Relaxed structures from a DFT study of Mg on C's site in C (Fd-3m)

They can include metastable forms, forms that only their symmetry keeps from distorting, and reference structures, such as a clean host or a free molecule. Many lattices were held, and may come from another functional. Learned potentials proposed many of the starting structures, and made any amorphous part.

A supercell with the defect (215 C and 1 Mg atoms, charge -1, net moment 1 μB), relaxed in HSE06:
216
Lattice="0 0 10.6793 0 -10.6793 0 10.6793 0 0" pbc="T T T"
C 0.445 -10.235 0.443
C 4.001 -10.227 0.442
C 7.564 -10.23 0.44
C 2.226 -8.453 0.444
C 5.785 -8.454 0.442
C 9.348 -8.459 0.441
C 0.452 -6.678 0.442
C 4.008 -6.671 0.448
C 7.564 -6.704 0.415
C 2.225 -4.894 0.443
C 5.791 -4.889 0.446
C 9.381 -4.892 0.409
C 0.449 -3.115 0.44
C 3.977 -3.116 0.417
C 7.563 -3.117 0.441
C 2.22 -1.331 0.441
C 5.788 -1.298 0.409
C 9.343 -1.336 0.445
C 3.113 -9.341 1.333
C 6.675 -9.343 1.333
C 10.238 -9.346 1.332
C 1.339 -7.567 1.333
C 4.898 -7.562 1.337
C 8.462 -7.576 1.329
C 3.118 -5.781 1.338
C 6.704 -5.811 1.308
C 10.249 -5.792 1.327
C 1.337 -4.005 1.333
C 4.871 -3.975 1.31
C 8.492 -4.034 1.297
C 3.104 -2.218 1.329
C 6.646 -2.186 1.297
C 10.236 -2.226 1.333
C 1.333 -0.442 1.332
C 4.888 -0.431 1.328
C 8.454 -0.443 1.333
C 7.745 -5.055 2.064
C 5.626 -2.934 2.065
C 2.216 -10.225 2.225
C 5.782 -10.229 2.222
C 9.347 -10.232 2.223
C 0.454 -8.463 2.225
C 4.002 -8.454 2.225
C 7.567 -8.456 2.223
C 2.225 -6.677 2.225
C 5.791 -6.673 2.23
C 9.381 -6.71 2.228
C 0.45 -4.897 2.222
C 4.007 -4.888 2.231
C 2.223 -3.113 2.223
C 9.351 -3.123 2.22
C 0.447 -1.333 2.223
C 3.97 -1.298 2.229
C 7.557 -1.326 2.22
C 1.334 -9.346 3.114
C 4.893 -9.343 3.115
C 8.456 -9.344 3.114
C 3.1 -7.58 3.118
C 6.676 -7.566 3.115
C 10.254 -7.584 3.111
C 1.337 -5.786 3.115
C 4.871 -5.809 3.144
C 8.492 -5.822 3.084
C 3.114 -4.004 3.115
Mg 6.679 -4.001 3.119
C 10.239 -4.007 3.113
C 1.335 -2.224 3.114
C 4.858 -2.186 3.085
C 8.479 -2.2 3.118
C 3.095 -0.425 3.111
C 6.673 -0.44 3.113
C 10.248 -0.432 3.113
C 0.45 -10.229 4.005
C 4 -10.23 4.004
C 7.565 -10.23 4.005
C 2.217 -8.462 4.005
C 5.783 -8.456 4.006
C 9.348 -8.457 4.004
C 0.449 -6.679 4.004
C 3.977 -6.702 4.003
C 7.563 -6.678 4.003
C 2.223 -4.896 4.006
C 9.352 -4.899 3.996
C 0.449 -3.114 4.005
C 4.001 -3.116 4.003
C 2.222 -1.331 4.004
C 5.78 -1.326 3.998
C 9.374 -1.305 4.006
C 5.625 -5.055 4.187
C 7.761 -2.916 4.204
C 3.112 -9.346 4.897
C 6.674 -9.344 4.896
C 10.236 -9.344 4.896
C 1.334 -7.567 4.896
C 4.89 -7.576 4.902
C 8.453 -7.566 4.893
C 3.104 -5.79 4.902
C 6.645 -5.822 4.933
C 10.236 -5.786 4.893
C 1.335 -4.006 4.896
C 4.858 -4.034 4.934
C 8.479 -4.001 4.92
C 3.114 -2.226 4.893
C 6.677 -2.198 4.921
C 10.246 -2.221 4.898
C 1.336 -0.444 4.896
C 4.893 -0.443 4.894
C 8.459 -0.433 4.899
C 2.225 -10.235 5.785
C 5.783 -10.231 5.787
C 9.348 -10.229 5.788
C 0.444 -8.454 5.785
C 4.001 -8.459 5.788
C 7.564 -8.457 5.788
C 2.22 -6.678 5.788
C 5.789 -6.71 5.821
C 9.343 -6.675 5.783
C 0.447 -4.896 5.787
C 3.969 -4.891 5.821
C 7.557 -4.899 5.793
C 2.222 -3.115 5.788
C 5.78 -3.121 5.794
C 9.374 -3.114 5.814
C 0.45 -1.331 5.788
C 4.004 -1.336 5.783
C 7.566 -1.304 5.815
C 1.335 -9.345 6.675
C 4.892 -9.346 6.677
C 8.456 -9.344 6.676
C 3.113 -7.566 6.677
C 6.671 -7.584 6.694
C 10.234 -7.565 6.674
C 1.333 -5.787 6.677
C 4.888 -5.792 6.689
C 8.454 -5.786 6.676
C 3.096 -4.008 6.694
C 6.673 -4.006 6.679
C 10.248 -4.006 6.687
C 1.336 -2.224 6.676
C 4.893 -2.225 6.676
C 8.459 -2.22 6.686
C 3.114 -0.446 6.674
C 6.673 -0.431 6.688
C 10.236 -0.444 6.675
C 0.446 -10.233 7.565
C 4.003 -10.234 7.564
C 7.565 -10.228 7.57
C 2.224 -8.455 7.566
C 5.785 -8.463 7.574
C 9.345 -8.454 7.564
C 0.445 -6.676 7.564
C 4.001 -6.678 7.572
C 7.564 -6.679 7.568
C 2.216 -4.895 7.573
C 5.782 -4.897 7.57
C 9.347 -4.896 7.567
C 0.45 -3.115 7.57
C 4 -3.115 7.568
C 7.565 -3.114 7.569
C 2.225 -1.334 7.564
C 5.783 -1.332 7.567
C 9.348 -1.331 7.569
C 3.114 -9.344 8.454
C 6.673 -9.345 8.453
C 10.235 -9.345 8.454
C 1.335 -7.565 8.455
C 4.893 -7.567 8.457
C 8.457 -7.568 8.453
C 3.113 -5.787 8.457
C 6.675 -5.786 8.456
C 10.238 -5.788 8.452
C 1.334 -4.006 8.453
C 4.893 -4.005 8.456
C 8.456 -4.006 8.454
C 3.112 -2.223 8.453
C 6.674 -2.223 8.454
C 10.236 -2.224 8.455
C 1.335 -0.444 8.454
C 4.892 -0.442 8.452
C 8.456 -0.443 8.455
C 2.224 -10.233 9.344
C 5.785 -10.225 9.336
C 9.345 -10.235 9.344
C 0.446 -8.455 9.344
C 4.004 -8.453 9.346
C 7.565 -8.462 9.337
C 2.226 -6.675 9.346
C 5.785 -6.677 9.344
C 9.348 -6.678 9.339
C 0.454 -4.895 9.336
C 4.002 -4.894 9.344
C 7.566 -4.896 9.342
C 2.217 -3.114 9.337
C 5.783 -3.113 9.343
C 9.348 -3.115 9.341
C 0.444 -1.334 9.344
C 4.001 -1.331 9.34
C 7.564 -1.331 9.341
C 1.335 -9.344 10.233
C 4.893 -9.341 10.232
C 8.457 -9.346 10.231
C 3.117 -7.563 10.236
C 6.678 -7.581 10.218
C 10.237 -7.566 10.232
C 1.339 -5.787 10.232
C 4.898 -5.782 10.237
C 8.462 -5.79 10.222
C 3.1 -4.001 10.219
C 6.676 -4.004 10.233
C 10.254 -4.008 10.214
C 1.334 -2.223 10.231
C 4.89 -2.218 10.223
C 8.453 -2.226 10.233
C 3.113 -0.443 10.232
C 6.671 -0.425 10.214
C 10.234 -0.446 10.233
